Relaxed structures: I41/a SrWO4(101) on C2/c LaNbO4(110)

1 cell of SrWO4(101) on 1 of LaNbO4(110), with [010] along [001]; the film is strained by −1.2% and −4.9% in the plane and +3.1% along its normal. The learned potential PET-MAD placed the film on the substrate, for up to three pairs of terminations. DFT then relaxed up to 6 Å on each side of the interface, with the rest of the substrate held and the rest of the film rigid, and the same atoms of each slab alone.

The interface (8 La, 8 Nb, 64 O, 8 Sr and 8 W atoms), relaxed in r2SCAN+rVV10:
96
Lattice="5.1926 0 0 -2.3922 6.3679 0 0 0 53.76" pbc="T T F"
O 4.103 0.055 7.284
La 0.149 4.524 7.608
O 0.99 2.34 7.92
O 3.648 2.993 8.211
Nb -0.122 0.952 8.548
O -1.177 5.997 8.863
O 1.329 4.521 9.518
Nb 2.545 3.083 9.732
O 4.008 1.132 10.135
O 1.476 1.827 10.684
O 3.725 3.812 10.96
La -0.085 5.913 11.083
La -0.277 2.206 12.36
O 1.142 4.269 12.437
O -1.739 6.265 12.867
O 3.249 0.564 13.19
Nb 2.319 4.959 13.691
O 3.496 3.548 13.929
O 0.938 2.141 14.486
Nb 2.115 0.73 14.724
O 1.184 5.125 15.225
O -1.412 5.792 15.548
O 3.292 1.42 15.978
La -0.482 3.483 16.055
La 2.115 6.162 17.35
O 0.734 1.858 17.427
O 3.045 3.853 17.857
O 0.449 4.52 18.179
Nb 1.911 2.548 18.68
O 3.087 1.137 18.919
O -1.863 6.097 19.476
Nb -0.686 4.686 19.714
O 0.776 2.714 20.215
O 3.372 3.381 20.537
La 4.307 1.074 21.039
O 0.491 5.376 20.968
La 1.703 3.757 22.354
O -2.073 5.811 22.436
O 2.622 1.439 22.836
O 0.01 2.159 23.14
Nb 1.499 0.143 23.689
O 0.245 5.066 23.948
O 2.795 3.617 24.592
Nb 4.073 2.221 24.685
O 0.28 0.367 25.145
O 2.916 0.894 25.469
O -0.079 2.987 25.972
La 1.5 5.073 26.036
Sr 1.388 1.365 27.316
O -1.536 5.236 27.574
O 0.943 3.687 28.168
O 0.951 6.332 28.288
O 3.392 2.57 28.621
W -0.751 4.009 28.625
O 0.373 1.423 29.658
W 4.032 0.527 29.851
O -0.58 4.463 30.33
O 2.172 5.444 30.708
O 2.835 1.167 31.009
Sr 1.496 3.162 31.177
Sr -1.02 5.842 32.399
O 0.097 1.557 32.56
O 3.308 3.532 32.956
O 0.765 4.361 33.356
W 4.066 2.11 33.727
O 2.787 0.892 33.994
O 2.836 5.943 34.654
W 1.556 4.726 34.92
O -0.335 2.475 35.291
O 2.312 3.305 35.691
O 0.34 5.285 36.097
Sr 1.434 0.998 36.238
Sr -1.074 3.642 37.481
O 2.82 5.722 37.624
O 3.238 1.335 38.029
O 0.695 2.164 38.429
W 1.603 6.282 38.8
O 0.325 5.064 39.066
O 2.765 3.747 39.727
W 1.486 2.53 39.993
O 4.787 0.279 40.364
O 2.242 1.109 40.764
O 0.27 3.088 41.169
Sr -1.029 5.169 41.31
Sr 4.088 1.413 42.551
O 2.816 3.526 42.702
O 0.789 5.493 43.089
O -1.785 6.314 43.633
W 1.591 4.092 43.861
O 0.35 2.824 44.082
O 2.885 1.414 44.828
W 1.528 0.281 45.144
O 2.367 4.319 45.435
O -0.174 5.182 45.854
Sr -0.943 2.925 46.135
O 0.553 1.035 46.418

The strained slab of I41/a SrWO4(101) alone (32 O, 8 Sr and 8 W atoms), relaxed in r2SCAN+rVV10:
48
Lattice="5.1926 0 0 -2.3922 6.3679 0 0 0 33.6" pbc="T T F"
O -0.206 3.613 7.263
Sr 1.291 1.708 7.525
O -1.885 5.824 7.844
O 3.159 0.302 8.226
W -1.186 4.353 8.541
O 2.658 3.208 8.84
O 0 1.801 9.579
W 3.955 0.525 9.792
O -0.251 4.669 10.046
O 2.37 5.485 10.553
O 2.739 1.098 10.959
Sr 1.46 3.205 11.128
Sr -1.018 5.818 12.334
O 0.082 1.53 12.499
O 3.31 3.519 12.9
O 0.766 4.348 13.3
W 4.067 2.098 13.671
O 2.788 0.88 13.938
O 2.837 5.931 14.598
W 1.558 4.714 14.864
O -0.334 2.463 15.235
O 2.313 3.293 15.635
O 0.342 5.272 16.041
Sr 1.435 0.985 16.182
Sr -1.073 3.63 17.425
O 2.821 5.71 17.568
O 3.239 1.323 17.973
O 0.696 2.152 18.373
W 1.605 6.27 18.744
O 0.326 5.052 19.01
O 2.767 3.734 19.671
W 1.487 2.518 19.937
O 4.788 0.266 20.308
O 2.243 1.096 20.708
O 0.271 3.076 21.113
Sr -1.027 5.157 21.255
Sr 4.089 1.401 22.495
O 2.817 3.513 22.646
O 0.79 5.481 23.033
O -1.784 6.302 23.576
W 1.592 4.08 23.805
O 0.351 2.811 24.026
O 2.886 1.401 24.772
W 1.529 0.268 25.088
O 2.368 4.307 25.379
O -0.173 5.17 25.798
Sr -0.942 2.913 26.079
O 0.555 1.023 26.362
